Relaxed point defects in Ir2P3Sb (P21)

Each is one defect in a periodic cell, named by the atoms that it adds and removes. Nearby atoms may have rearranged, and its site needn't be the most stable one. Unless it was free, the lattice is the bulk crystal's, which may come from another functional.

One interstitial P atom (Ir24P37Sb12, charge +3), loosely relaxed in r2SCAN+rVV10:
73
Lattice="1.4694 0 11.2504 8.2758 -6.0155 -5.6188 8.2758 6.0155 -5.6188" pbc="T T T"
Ir 14.096 0.078 -8.18
Sb 13.036 -2.218 -7.759
P 10.555 -3.707 -6.279
P 10.626 2.3 -6.249
P 13.484 0.752 -5.979
Ir 15.759 -0.056 -5.894
Ir 9.76 -0.044 -5.87
Ir 12.72 -3.041 -5.312
Ir 12.835 2.961 -5.306
P 9.112 3.767 -5.289
P 9.089 -2.257 -5.238
P 11.944 -0.699 -4.935
Sb 9.51 -5.224 -3.48
Sb 15.514 0.759 -3.46
Sb 9.498 0.785 -3.448
P 6.293 2.2 -3.272
P 6.397 -3.826 -3.191
P 12.377 2.195 -3.173
Ir 8.48 3.129 -3.131
Ir 8.5 -2.916 -3.024
Ir 5.784 0.074 -2.573
Ir 11.828 0.074 -2.552
P 7.891 -0.821 -2.41
P 13.946 -0.809 -2.404
P 7.935 5.247 -2.446
Sb 4.856 -2.255 -2.114
Sb 10.83 -2.247 -2.131
Sb 10.77 3.738 -2.073
P 7.546 2.414 -1.146
P 8.356 -3.713 -0.644
P 14.388 2.287 -0.635
P 5.103 0.716 -0.364
Ir 13.542 -0.061 -0.26
Ir 1.479 -0.041 -0.279
Ir 7.463 0.005 -0.273
P 11.327 0.715 -0.322
Ir 10.569 -3.06 0.293
P 6.618 3.853 0.337
P 6.832 -2.286 0.392
P 12.851 -2.265 0.38
P 8.759 1.895 0.383
Ir 10.741 2.948 0.39
P 3.672 -0.738 0.684
P 9.79 -0.746 0.717
P 15.737 -0.708 0.674
P 9.755 5.32 0.684
Sb 13.256 0.754 2.177
Sb 7.199 0.731 2.275
P 10.121 -3.831 2.425
P 4.084 2.169 2.428
Ir 6.228 -2.937 2.594
Ir 12.218 -2.93 2.582
P 10.219 2.183 2.583
Ir 6.209 3.085 2.556
Ir 12.293 3.085 2.637
Ir 3.533 0.053 3.073
Ir 9.561 0.059 3.095
P 11.677 -0.818 3.248
P 5.577 -0.9 3.254
Sb 8.562 -2.265 3.497
Sb 8.54 3.781 3.476
P 6.076 2.313 4.967
P 8.961 -5.269 5.27
Ir 5.263 -0.041 5.348
P 2.957 0.749 5.262
P 8.957 0.742 5.287
Ir 8.301 -3.055 5.928
Ir 8.278 2.969 5.889
P 4.674 -2.258 6.027
P 7.453 -0.712 6.294
Sb 4.933 0.765 7.772
Ir 1.286 0.072 8.67
P 3.401 -0.818 8.856

One interstitial P atom (Ir24P37Sb12, charge -1), loosely relaxed in r2SCAN+rVV10:
73
Lattice="1.4694 0 11.2504 8.2758 -6.0155 -5.6188 8.2758 6.0155 -5.6188" pbc="T T T"
Ir 14.099 0.086 -8.184
Sb 13.067 -2.216 -7.726
P 10.559 -3.678 -6.279
P 10.609 2.326 -6.261
P 13.491 0.743 -5.972
Ir 9.751 -0.018 -5.882
Ir 15.781 -0.02 -5.89
Ir 12.657 -3.05 -5.336
P 9.089 -2.237 -5.251
Ir 12.821 2.95 -5.309
P 9.095 3.78 -5.272
P 11.95 -0.714 -4.944
Sb 9.501 -5.233 -3.455
Sb 9.484 0.772 -3.454
Sb 15.491 0.763 -3.445
P 6.396 -3.813 -3.205
P 6.315 2.213 -3.24
P 12.372 2.22 -3.168
Ir 8.481 3.103 -3.114
Ir 8.497 -2.912 -3.046
Ir 5.762 0.068 -2.616
Ir 11.801 0.113 -2.537
P 7.884 -0.82 -2.433
P 13.9 -0.791 -2.363
P 7.935 5.218 -2.417
Sb 4.852 -2.248 -2.118
Sb 10.815 -2.225 -2.141
Sb 10.781 3.772 -2.1
P 7.718 2.144 -1.073
P 8.335 -3.699 -0.645
P 14.393 2.329 -0.626
P 5.09 0.725 -0.363
Ir 7.32 -0.111 -0.325
Ir 1.464 -0.022 -0.264
P 11.255 0.829 -0.338
Ir 13.504 -0.005 -0.234
Ir 10.557 -3.006 0.288
P 6.81 -2.292 0.395
P 12.835 -2.217 0.405
Ir 10.837 3.124 0.357
P 6.859 3.804 0.436
P 3.661 -0.722 0.685
P 15.715 -0.682 0.682
P 9.678 -0.646 0.653
P 8.677 2.671 0.678
P 9.81 5.412 0.677
Sb 7.207 0.811 2.134
Sb 13.242 0.786 2.198
P 10.11 -3.784 2.423
P 4.07 2.205 2.419
P 10.174 2.233 2.483
Ir 6.219 -2.927 2.603
Ir 12.209 -2.891 2.59
Ir 6.134 3.106 2.707
Ir 12.293 3.118 2.665
Ir 9.558 -5.908 3.065
Ir 3.531 0.076 3.069
Ir 9.544 0.106 3.059
P 5.656 -0.8 3.225
P 11.651 -0.782 3.231
Sb 8.549 -2.215 3.479
Sb 8.517 3.817 3.494
P 6.052 2.351 4.999
P 8.951 -5.246 5.275
P 2.995 0.82 5.259
P 8.944 0.778 5.257
Ir 5.27 0.007 5.358
Ir 8.309 -3.04 5.909
Ir 8.278 2.994 5.911
P 4.748 -2.209 6.028
P 7.452 -0.67 6.281
Sb 4.922 0.799 7.783
P 3.397 -0.787 8.869

One interstitial P atom (Ir24P37Sb12, charge -3), loosely relaxed in r2SCAN+rVV10:
73
Lattice="1.4694 0 11.2504 8.2758 -6.0155 -5.6188 8.2758 6.0155 -5.6188" pbc="T T T"
Ir 14.091 0.088 -8.219
Sb 13.017 -2.202 -7.837
P 10.443 -3.707 -6.321
P 10.605 2.325 -6.247
P 13.451 0.751 -5.992
Ir 9.737 -0.016 -5.878
Ir 15.678 -0.013 -5.884
Ir 12.527 -3.019 -5.506
P 9.061 -2.247 -5.275
Ir 12.821 2.963 -5.315
P 9.097 3.764 -5.221
P 11.909 -0.719 -4.997
Sb 9.516 -5.229 -3.447
Sb 15.487 0.748 -3.443
Sb 9.485 0.785 -3.429
P 6.402 -3.813 -3.207
P 6.335 2.218 -3.202
P 12.38 2.206 -3.187
Ir 8.504 -2.905 -3.046
Ir 8.476 3.114 -3.018
Ir 5.782 0.088 -2.595
Ir 11.819 0.079 -2.58
P 7.901 -0.798 -2.396
P 13.93 -0.818 -2.35
P 7.935 5.237 -2.379
Sb 10.867 -2.274 -2.193
Sb 4.877 -2.238 -2.116
Sb 10.826 3.771 -2.076
P 7.771 2.308 -0.824
P 8.32 -3.703 -0.647
P 14.408 2.325 -0.637
P 5.054 0.771 -0.398
P 11.263 0.777 -0.371
Ir 1.428 -0.032 -0.263
Ir 7.347 -0.023 -0.282
Ir 13.511 -0.034 -0.235
Ir 10.554 -3.032 0.244
Ir 11.012 2.971 0.322
P 6.807 -2.255 0.388
P 12.833 -2.235 0.389
P 6.454 3.777 0.419
P 9.684 -0.659 0.632
P 3.655 -0.702 0.663
P 15.728 -0.689 0.679
P 9.661 5.214 0.698
P 8.8 3.048 0.843
Sb 7.229 0.83 2.161
Sb 13.238 0.778 2.185
P 4.179 2.233 2.313
P 10.082 -3.818 2.376
P 10.208 2.2 2.425
Ir 12.16 -2.904 2.546
Ir 6.226 -2.922 2.596
Ir 12.333 3.108 2.686
Ir 6.255 3.097 2.821
Ir 3.566 0.09 3.032
Ir 9.545 0.105 3.056
P 5.676 -0.785 3.221
P 11.643 -0.788 3.226
Sb 8.557 -2.225 3.47
Sb 8.596 3.782 3.539
P 6.083 2.344 5.044
P 2.977 0.787 5.227
P 8.933 -5.257 5.265
P 8.953 0.776 5.273
Ir 5.294 0.017 5.365
Ir 8.293 -3.042 5.91
P 4.81 -2.203 6.032
Ir 8.312 2.978 5.965
P 7.467 -0.664 6.291
Sb 4.921 0.795 7.783
Ir 1.275 0.075 8.679
P 3.4 -0.802 8.869

One interstitial P atom (Ir24P37Sb12, charge +2, atomic moments summing to 0.7 μB), loosely relaxed in r2SCAN+rVV10:
73
Lattice="1.4694 0 11.2504 8.2758 -6.0155 -5.6188 8.2758 6.0155 -5.6188" pbc="T T T"
Ir 14.098 0.075 -8.184
Sb 13.036 -2.22 -7.758
P 10.555 -3.705 -6.279
P 10.63 2.303 -6.254
P 13.487 0.745 -5.978
Ir 15.758 -0.068 -5.895
Ir 9.761 -0.044 -5.874
Ir 12.713 -3.041 -5.314
Ir 12.839 2.958 -5.308
P 9.113 3.767 -5.295
P 9.09 -2.255 -5.24
P 11.946 -0.703 -4.936
Sb 9.511 -5.23 -3.476
Sb 9.499 0.779 -3.45
Sb 15.51 0.751 -3.461
P 6.296 2.202 -3.275
P 6.402 -3.828 -3.195
P 12.379 2.196 -3.174
Ir 8.485 3.126 -3.14
Ir 8.504 -2.918 -3.027
Ir 5.792 0.072 -2.576
Ir 11.827 0.075 -2.552
P 7.904 -0.815 -2.402
P 13.939 -0.815 -2.399
P 7.938 5.238 -2.447
Sb 4.863 -2.255 -2.115
Sb 10.83 -2.248 -2.13
Sb 10.774 3.733 -2.077
P 7.551 2.372 -1.171
P 8.352 -3.713 -0.642
P 14.389 2.288 -0.633
P 5.112 0.715 -0.352
Ir 13.538 -0.062 -0.257
Ir 1.478 -0.041 -0.278
Ir 7.452 -0.003 -0.259
P 11.314 0.72 -0.327
Ir 10.565 -3.058 0.293
P 6.63 3.821 0.331
P 6.833 -2.281 0.4
P 12.846 -2.265 0.381
P 8.721 2.033 0.445
Ir 10.768 2.932 0.378
P 3.674 -0.739 0.688
P 9.769 -0.73 0.699
P 15.735 -0.709 0.67
P 9.756 5.316 0.683
Sb 13.255 0.755 2.176
Sb 7.186 0.724 2.263
P 10.119 -3.83 2.425
P 4.083 2.167 2.43
Ir 6.228 -2.944 2.599
Ir 12.216 -2.927 2.583
P 10.228 2.184 2.569
Ir 6.192 3.079 2.578
Ir 12.302 3.088 2.637
Ir 3.529 0.049 3.079
Ir 9.558 0.064 3.089
P 11.672 -0.814 3.241
P 5.597 -0.885 3.257
Sb 8.561 -2.263 3.492
Sb 8.542 3.775 3.467
P 6.068 2.312 4.966
P 8.96 -5.27 5.269
P 2.957 0.745 5.268
P 8.955 0.742 5.281
Ir 5.253 -0.042 5.362
Ir 8.304 -3.056 5.924
Ir 8.275 2.967 5.885
P 4.687 -2.253 6.03
P 7.454 -0.71 6.296
Sb 4.938 0.767 7.78
Ir 1.286 0.071 8.672
P 3.404 -0.817 8.856

Ir in place of one Sb atom (Ir25P36Sb11, charge +2, atomic moments summing to 1.7 μB), loosely relaxed in r2SCAN+rVV10:
72
Lattice="1.4694 0 11.2504 8.2758 -6.0155 -5.6188 8.2758 6.0155 -5.6188" pbc="T T T"
Ir 14.106 0.095 -8.21
Sb 13.081 -2.233 -7.783
P 10.6 2.31 -6.251
P 10.609 -3.705 -6.22
P 13.495 0.762 -5.991
Ir 9.752 -0.027 -5.891
Ir 15.792 -0.038 -5.897
Ir 12.836 2.965 -5.338
P 9.081 -2.243 -5.245
P 9.099 3.753 -5.233
P 11.983 -0.692 -4.97
Sb 9.492 0.739 -3.458
Sb 15.495 0.779 -3.453
P 6.343 -3.789 -3.232
P 6.361 2.192 -3.225
P 12.392 2.196 -3.204
Ir 8.457 -2.894 -3.068
Ir 8.481 3.064 -3.045
Ir 5.793 0.084 -2.585
Ir 11.82 0.089 -2.567
P 7.903 -0.815 -2.422
P 13.924 -0.808 -2.393
P 7.884 5.119 -2.421
Ir 9.315 -5.264 -2.329
Sb 10.818 -2.242 -2.166
Sb 10.811 3.76 -2.168
Sb 4.798 -2.229 -2.142
P 8.387 -3.701 -0.642
P 8.331 2.299 -0.633
P 14.335 2.325 -0.64
P 5.212 0.769 -0.377
P 11.218 0.764 -0.362
Ir 7.477 -0.041 -0.271
Ir 13.49 -0.024 -0.263
Ir 1.545 -0.038 -0.175
Ir 10.546 -3.033 0.292
Ir 4.56 2.994 0.268
Ir 10.547 2.985 0.292
P 6.797 -2.23 0.386
P 12.825 -2.241 0.383
P 6.828 3.753 0.377
P 3.707 -0.69 0.647
P 9.705 -0.689 0.665
P 15.714 -0.688 0.669
P 9.707 5.305 0.713
Sb 7.217 0.777 2.166
Sb 13.22 0.792 2.163
P 10.113 -3.799 2.441
P 4.097 2.188 2.366
P 10.108 2.213 2.424
Ir 6.216 -2.913 2.585
Ir 12.22 -2.906 2.588
Ir 6.206 3.099 2.583
Ir 12.208 3.119 2.614
Ir 3.511 0.066 2.934
Ir 9.539 -5.904 3.12
Ir 9.55 0.1 3.053
P 5.617 -0.796 3.197
P 11.66 -0.796 3.231
Sb 8.544 -2.216 3.481
Sb 8.538 3.789 3.488
P 6.038 2.318 4.974
P 2.855 0.754 5.241
P 8.97 -5.245 5.325
Ir 5.16 -0.023 5.339
P 8.941 0.764 5.256
Ir 8.268 -3.028 5.91
Ir 8.287 2.971 5.907
P 4.531 -2.234 6.003
P 7.409 -0.685 6.267
Sb 4.926 0.778 7.807
P 3.366 -0.793 8.948

Ir in place of one Sb atom (Ir25P36Sb11, charge +4), loosely relaxed in r2SCAN+rVV10:
72
Lattice="1.4694 0 11.2504 8.2758 -6.0155 -5.6188 8.2758 6.0155 -5.6188" pbc="T T T"
Ir 14.147 0.112 -8.209
Sb 13.103 -2.218 -7.805
P 10.602 2.305 -6.276
P 10.615 -3.705 -6.221
P 13.483 0.732 -5.995
Ir 9.749 -0.006 -5.928
Ir 15.782 -0.065 -5.827
P 9.051 -2.202 -5.36
Ir 12.825 2.942 -5.348
P 9.1 3.762 -5.257
P 11.964 -0.707 -5.001
Sb 9.476 0.777 -3.482
Sb 15.483 0.752 -3.358
P 6.367 -3.792 -3.282
Ir 8.493 -2.896 -3.263
P 6.389 2.203 -3.233
P 12.355 2.17 -3.22
Ir 8.498 3.145 -3.052
Ir 5.821 0.078 -2.616
Ir 11.802 0.063 -2.583
P 7.924 -0.854 -2.473
P 13.881 -0.862 -2.382
P 8.045 5.317 -2.418
Sb 10.789 -2.311 -2.192
Sb 4.821 -2.242 -2.157
Sb 10.822 3.762 -2.168
Ir 9.322 -4.88 -1.83
P 8.336 2.304 -0.667
P 14.316 2.323 -0.647
P 5.214 0.761 -0.414
P 11.215 0.758 -0.377
Ir 7.488 -0.078 -0.303
Ir 13.484 -0.03 -0.273
Ir 1.555 -0.041 -0.216
P 8.283 -3.784 -0.093
Ir 10.513 -3.082 0.315
Ir 4.543 2.994 0.254
Ir 10.549 2.972 0.284
P 6.747 -2.211 0.399
P 12.82 -2.25 0.366
P 6.818 3.74 0.364
P 3.693 -0.709 0.617
P 9.691 -0.682 0.638
P 15.725 -0.687 0.669
P 9.718 5.249 0.759
Sb 7.205 0.758 2.141
Sb 13.249 0.796 2.152
P 4.105 2.16 2.34
P 10.12 2.204 2.414
P 10.14 -3.824 2.488
Ir 6.176 -2.918 2.592
Ir 12.228 -2.897 2.565
Ir 6.206 3.079 2.563
Ir 12.221 3.11 2.605
Ir 3.494 0.05 2.852
Ir 9.544 0.101 3.025
Ir 9.554 -5.92 3.127
P 5.585 -0.8 3.205
P 11.664 -0.785 3.199
Sb 8.52 -2.209 3.445
Sb 8.539 3.773 3.469
P 6.048 2.309 4.977
P 8.942 0.777 5.235
P 8.971 -5.25 5.317
Ir 5.171 -0.025 5.344
P 2.875 0.697 5.291
Ir 8.235 -3.017 5.86
Ir 8.284 2.984 5.899
P 4.533 -2.24 5.998
P 7.404 -0.679 6.243
Sb 4.948 0.787 7.81
P 3.389 -0.807 8.934

Ir in place of one Sb atom (Ir25P36Sb11, charge -4), loosely relaxed in r2SCAN+rVV10:
72
Lattice="1.4694 0 11.2504 8.2758 -6.0155 -5.6188 8.2758 6.0155 -5.6188" pbc="T T T"
Ir 14.039 0.099 -8.192
Sb 13.088 -2.24 -7.774
P 10.604 -3.73 -6.178
P 10.589 2.327 -6.227
P 13.48 0.757 -5.985
Ir 9.752 -0.04 -5.861
Ir 15.745 -0.035 -5.895
Ir 12.828 2.981 -5.322
P 9.101 -2.284 -5.204
P 9.106 3.77 -5.188
P 11.974 -0.687 -4.957
Sb 15.419 0.774 -3.468
Sb 9.449 0.771 -3.429
Ir 9.427 -5.344 -3.297
P 6.35 -3.813 -3.213
P 6.387 2.219 -3.22
P 12.368 2.222 -3.179
Ir 8.448 -2.94 -2.996
Ir 8.498 3.114 -2.985
Ir 5.795 0.099 -2.568
Ir 11.776 0.099 -2.566
P 7.975 5.337 -2.481
P 7.899 -0.825 -2.385
P 13.894 -0.799 -2.383
Sb 10.789 -2.245 -2.163
Sb 4.794 -2.225 -2.136
Sb 10.814 3.818 -2.126
P 8.327 -3.716 -0.655
P 8.322 2.332 -0.622
P 14.342 2.316 -0.614
P 5.225 0.751 -0.343
P 11.219 0.761 -0.349
Ir 7.496 -0.027 -0.235
Ir 13.482 -0.033 -0.237
Ir 1.613 -0.07 -0.06
Ir 10.551 -3.027 0.271
Ir 4.552 2.982 0.277
Ir 10.562 2.98 0.289
P 6.824 -2.256 0.395
P 12.816 -2.257 0.406
P 6.821 3.773 0.384
P 9.688 5.331 0.614
P 3.75 -0.689 0.698
P 9.715 -0.692 0.665
P 15.747 -0.68 0.658
Sb 7.212 0.781 2.191
Sb 13.196 0.779 2.185
P 10.1 -3.833 2.394
P 4.071 2.2 2.399
P 10.099 2.214 2.43
Ir 6.211 -2.909 2.607
Ir 12.223 -2.926 2.614
Ir 6.191 3.099 2.605
Ir 12.202 3.107 2.646
Ir 9.46 -5.934 2.877
Ir 3.568 0.094 3.061
Ir 9.541 0.086 3.066
P 5.646 -0.784 3.251
P 11.648 -0.814 3.252
Sb 8.556 -2.256 3.484
Sb 8.525 3.81 3.455
P 6.038 2.318 4.998
P 2.915 0.766 5.212
P 9.058 -5.305 5.284
P 8.938 0.763 5.271
Ir 5.224 -0.033 5.413
Ir 8.29 -3.044 5.911
Ir 8.264 2.979 5.87
P 4.549 -2.24 6.047
P 7.44 -0.693 6.294
Sb 4.887 0.732 7.857
P 3.275 -0.77 8.994

Ir in place of one Sb atom (Ir25P36Sb11, charge +3, atomic moments summing to 0.8 μB), relaxed in r2SCAN+rVV10:
72
Lattice="1.4694 0 11.2504 8.2758 -6.0155 -5.6188 8.2758 6.0155 -5.6188" pbc="T T T"
Ir 14.144 0.111 -8.209
Sb 13.105 -2.218 -7.796
P 10.601 2.315 -6.275
P 10.612 -3.705 -6.234
P 13.482 0.735 -5.996
Ir 9.746 0 -5.931
Ir 15.771 -0.079 -5.817
P 9.055 -2.198 -5.365
Ir 12.831 2.946 -5.35
P 9.102 3.767 -5.246
P 11.964 -0.703 -4.995
Sb 9.48 0.773 -3.486
Sb 15.483 0.755 -3.356
P 6.38 -3.79 -3.276
Ir 8.503 -2.884 -3.269
P 6.387 2.205 -3.227
P 12.361 2.17 -3.222
Ir 8.498 3.126 -3.045
Ir 5.816 0.078 -2.611
Ir 11.804 0.063 -2.58
P 7.925 -0.846 -2.476
P 13.886 -0.859 -2.382
P 8.03 5.291 -2.406
Sb 10.789 -2.299 -2.193
Sb 4.828 -2.241 -2.158
Sb 10.823 3.76 -2.172
Ir 9.288 -4.901 -1.855
P 8.335 2.299 -0.665
P 14.32 2.326 -0.65
P 5.213 0.758 -0.408
P 11.217 0.756 -0.378
Ir 7.492 -0.079 -0.303
Ir 13.485 -0.032 -0.271
Ir 1.552 -0.038 -0.205
P 8.292 -3.8 -0.096
Ir 10.52 -3.078 0.318
Ir 4.546 2.989 0.253
Ir 10.556 2.971 0.285
P 12.826 -2.251 0.368
P 6.757 -2.217 0.396
P 6.814 3.729 0.369
P 3.695 -0.701 0.621
P 9.697 -0.683 0.641
P 15.727 -0.687 0.67
P 9.717 5.245 0.753
Sb 7.201 0.759 2.138
Sb 13.252 0.798 2.153
P 4.093 2.164 2.344
P 10.121 2.208 2.416
P 10.14 -3.821 2.489
Ir 6.178 -2.916 2.59
Ir 12.231 -2.899 2.567
Ir 6.2 3.076 2.569
Ir 12.224 3.112 2.604
Ir 3.481 0.052 2.867
Ir 9.545 0.101 3.021
P 5.577 -0.794 3.193
P 11.666 -0.781 3.199
Sb 8.521 -2.207 3.443
Sb 8.537 3.77 3.475
P 6.044 2.31 4.97
P 8.939 0.782 5.231
P 8.972 -5.247 5.32
Ir 5.173 -0.025 5.339
P 2.861 0.702 5.269
Ir 8.236 -3.015 5.859
Ir 8.288 2.987 5.904
P 4.537 -2.238 5.997
P 7.405 -0.676 6.242
Sb 4.944 0.783 7.801
Ir 1.279 0.093 8.744
P 3.392 -0.801 8.935

Ir in place of one Sb atom (Ir25P36Sb11, charge +1, atomic moments summing to 0.9 μB), loosely relaxed in r2SCAN+rVV10:
72
Lattice="1.4694 0 11.2504 8.2758 -6.0155 -5.6188 8.2758 6.0155 -5.6188" pbc="T T T"
Ir 14.084 0.093 -8.209
Sb 13.079 -2.231 -7.779
P 10.595 2.309 -6.254
P 10.609 -3.702 -6.222
P 13.49 0.764 -5.993
Ir 9.75 -0.03 -5.889
Ir 15.785 -0.031 -5.901
Ir 12.831 2.968 -5.339
P 9.091 -2.255 -5.234
P 9.099 3.752 -5.234
P 11.983 -0.69 -4.968
Sb 9.484 0.742 -3.455
Sb 15.498 0.78 -3.458
P 6.35 -3.794 -3.224
P 6.357 2.199 -3.219
P 12.391 2.196 -3.205
Ir 8.455 -2.894 -3.044
Ir 8.478 3.076 -3.046
Ir 5.788 0.088 -2.585
Ir 11.818 0.088 -2.57
P 7.896 -0.815 -2.418
P 13.926 -0.805 -2.397
P 7.883 5.152 -2.441
Ir 9.339 -5.269 -2.3
Sb 10.823 -2.244 -2.169
Sb 10.811 3.764 -2.169
Sb 4.8 -2.231 -2.144
P 8.376 -3.686 -0.658
P 8.329 2.307 -0.645
P 14.335 2.322 -0.636
P 5.21 0.767 -0.376
P 11.216 0.764 -0.364
Ir 7.474 -0.037 -0.268
Ir 13.485 -0.025 -0.264
Ir 1.547 -0.041 -0.176
Ir 10.546 -3.035 0.287
Ir 4.561 2.99 0.269
Ir 10.55 2.984 0.288
P 6.808 -2.236 0.39
P 12.823 -2.243 0.38
P 6.825 3.76 0.372
P 3.713 -0.698 0.648
P 9.703 -0.687 0.664
P 15.711 -0.688 0.67
P 9.707 5.311 0.711
Sb 7.216 0.777 2.167
Sb 13.211 0.788 2.161
P 10.113 -3.799 2.438
P 4.093 2.19 2.372
P 10.106 2.212 2.422
Ir 6.218 -2.917 2.592
Ir 12.222 -2.908 2.585
Ir 6.21 3.1 2.58
Ir 12.207 3.115 2.615
Ir 3.532 0.051 2.918
Ir 9.539 -5.908 3.121
Ir 9.545 0.098 3.056
P 5.629 -0.795 3.201
P 11.653 -0.798 3.23
Sb 8.547 -2.222 3.484
Sb 8.538 3.787 3.488
P 6.036 2.319 4.974
P 2.857 0.751 5.228
P 8.974 -5.247 5.329
Ir 5.166 -0.026 5.343
P 8.939 0.763 5.259
Ir 8.278 -3.031 5.911
Ir 8.285 2.973 5.907
P 4.535 -2.238 6.004
P 7.412 -0.685 6.271
Sb 4.922 0.779 7.803
P 3.37 -0.793 8.946

Ir in place of one P atom (Ir25P35Sb12, charge -4), loosely relaxed in r2SCAN+rVV10:
72
Lattice="1.4694 0 11.2504 8.2758 -6.0155 -5.6188 8.2758 6.0155 -5.6188" pbc="T T T"
Ir 14.137 0.083 -8.258
Sb 13.08 -2.191 -7.722
P 10.632 -3.694 -6.262
P 10.564 2.284 -6.26
P 13.532 0.653 -5.992
Ir 9.618 0.005 -5.89
Ir 15.858 -0.016 -5.918
Ir 12.827 2.956 -5.343
P 9.072 3.754 -5.257
P 9.119 -2.216 -5.244
Ir 12.212 -0.608 -4.822
Sb 9.495 -5.242 -3.479
Sb 9.501 0.765 -3.459
Sb 15.477 0.75 -3.479
P 6.4 -3.82 -3.224
P 6.36 2.211 -3.2
P 12.357 2.208 -3.169
Ir 8.502 -2.919 -3.046
Ir 8.489 3.087 -3.049
P 13.646 -0.794 -2.912
Ir 5.807 0.06 -2.587
P 7.925 -0.805 -2.406
P 7.944 5.211 -2.428
Ir 11.689 0.212 -2.339
Sb 10.824 -2.196 -2.16
Sb 4.82 -2.267 -2.145
Sb 10.802 3.791 -2.122
P 8.354 -3.713 -0.656
P 8.362 2.292 -0.642
P 14.333 2.279 -0.631
P 5.231 0.683 -0.365
Ir 7.502 -0.081 -0.255
Ir 1.48 -0.041 -0.278
Ir 13.514 -0.007 -0.188
P 11.203 0.771 -0.214
Ir 4.648 2.833 0.232
Ir 10.574 -3.037 0.283
Ir 10.553 3.004 0.328
P 6.866 3.716 0.333
P 6.824 -2.288 0.383
P 12.848 -2.213 0.382
P 3.717 -0.736 0.637
P 15.7 -0.682 0.608
P 9.721 -0.681 0.712
P 9.734 5.342 0.671
Sb 7.206 0.752 2.166
Sb 13.228 0.763 2.198
P 10.129 -3.798 2.418
P 4.113 2.193 2.384
P 10.099 2.221 2.456
Ir 6.214 -2.942 2.607
Ir 12.238 -2.909 2.601
Ir 6.219 3.07 2.564
Ir 12.225 3.101 2.604
Ir 9.51 0.089 3.039
Ir 9.546 -5.917 3.057
Ir 3.525 0.095 3.062
P 5.636 -0.819 3.23
P 11.67 -0.786 3.304
Sb 8.546 -2.237 3.476
Sb 8.505 3.803 3.48
P 6.046 2.344 4.957
P 8.945 -5.259 5.256
P 2.953 0.77 5.263
P 8.903 0.76 5.272
Ir 5.211 -0.037 5.366
Ir 8.284 -3.05 5.899
Ir 8.258 2.979 5.908
P 4.554 -2.255 6.011
P 7.42 -0.694 6.274
Sb 4.955 0.785 7.792
P 3.378 -0.798 8.838

Ir in place of one P atom (Ir25P35Sb12, charge +3, atomic moments summing to 0.8 μB), relaxed in r2SCAN+rVV10:
72
Lattice="1.4694 0 11.2504 8.2758 -6.0155 -5.6188 8.2758 6.0155 -5.6188" pbc="T T T"
Ir 14.082 0.094 -8.198
Sb 13.085 -2.24 -7.779
P 10.605 -3.699 -6.272
P 10.603 2.308 -6.261
P 13.473 0.755 -5.991
Ir 15.736 -0.058 -5.888
Ir 9.759 -0.028 -5.898
P 9.092 -2.247 -5.258
Ir 12.818 2.969 -5.343
P 9.08 3.768 -5.257
P 11.959 -0.699 -4.969
Sb 9.501 -5.249 -3.463
Sb 9.489 0.783 -3.462
Sb 15.496 0.785 -3.457
P 6.383 -3.82 -3.222
P 6.376 2.194 -3.231
P 12.372 2.203 -3.217
Ir 8.49 -2.914 -3.05
Ir 8.478 3.108 -3.041
Ir 5.806 0.091 -2.603
Ir 11.826 0.092 -2.581
P 7.907 -0.814 -2.411
P 13.929 -0.807 -2.393
P 7.912 5.208 -2.405
Sb 4.812 -2.229 -2.16
Sb 10.81 -2.221 -2.161
Sb 10.814 3.783 -2.151
P 8.331 2.304 -0.652
P 8.345 -3.687 -0.635
P 14.348 2.3 -0.643
P 5.198 0.758 -0.388
P 11.218 0.753 -0.374
Ir 1.488 -0.039 -0.276
Ir 7.48 -0.023 -0.29
Ir 13.495 -0.032 -0.268
Ir 10.47 -2.919 0.31
Ir 10.54 2.941 0.289
Ir 4.523 2.969 0.283
P 6.804 -2.244 0.364
P 12.812 -2.23 0.372
P 6.794 3.76 0.362
P 3.702 -0.703 0.642
P 9.686 -0.653 0.641
P 15.705 -0.705 0.655
P 9.587 5.208 0.701
Sb 7.23 0.792 2.151
Sb 13.228 0.776 2.163
P 10.103 -3.793 2.426
P 4.147 2.175 2.413
P 10.123 2.202 2.426
Ir 6.208 -2.91 2.571
Ir 12.212 -2.901 2.574
Ir 6.214 3.109 2.57
Ir 12.231 3.1 2.581
Ir 9.552 -5.917 3.06
Ir 3.568 0.108 3.098
Ir 9.549 0.104 3.058
P 5.68 -0.816 3.203
P 11.649 -0.804 3.229
Sb 8.529 -2.212 3.478
Sb 8.543 3.785 3.481
P 6.049 2.318 4.969
P 8.953 -5.262 5.265
Ir 5.269 -0.083 5.327
P 8.956 0.771 5.264
Ir 2.756 0.645 5.504
Ir 8.293 -3.049 5.902
Ir 8.282 2.983 5.905
P 4.572 -2.267 5.993
P 7.459 -0.708 6.26
Sb 4.915 0.779 7.735
P 3.386 -0.818 8.85
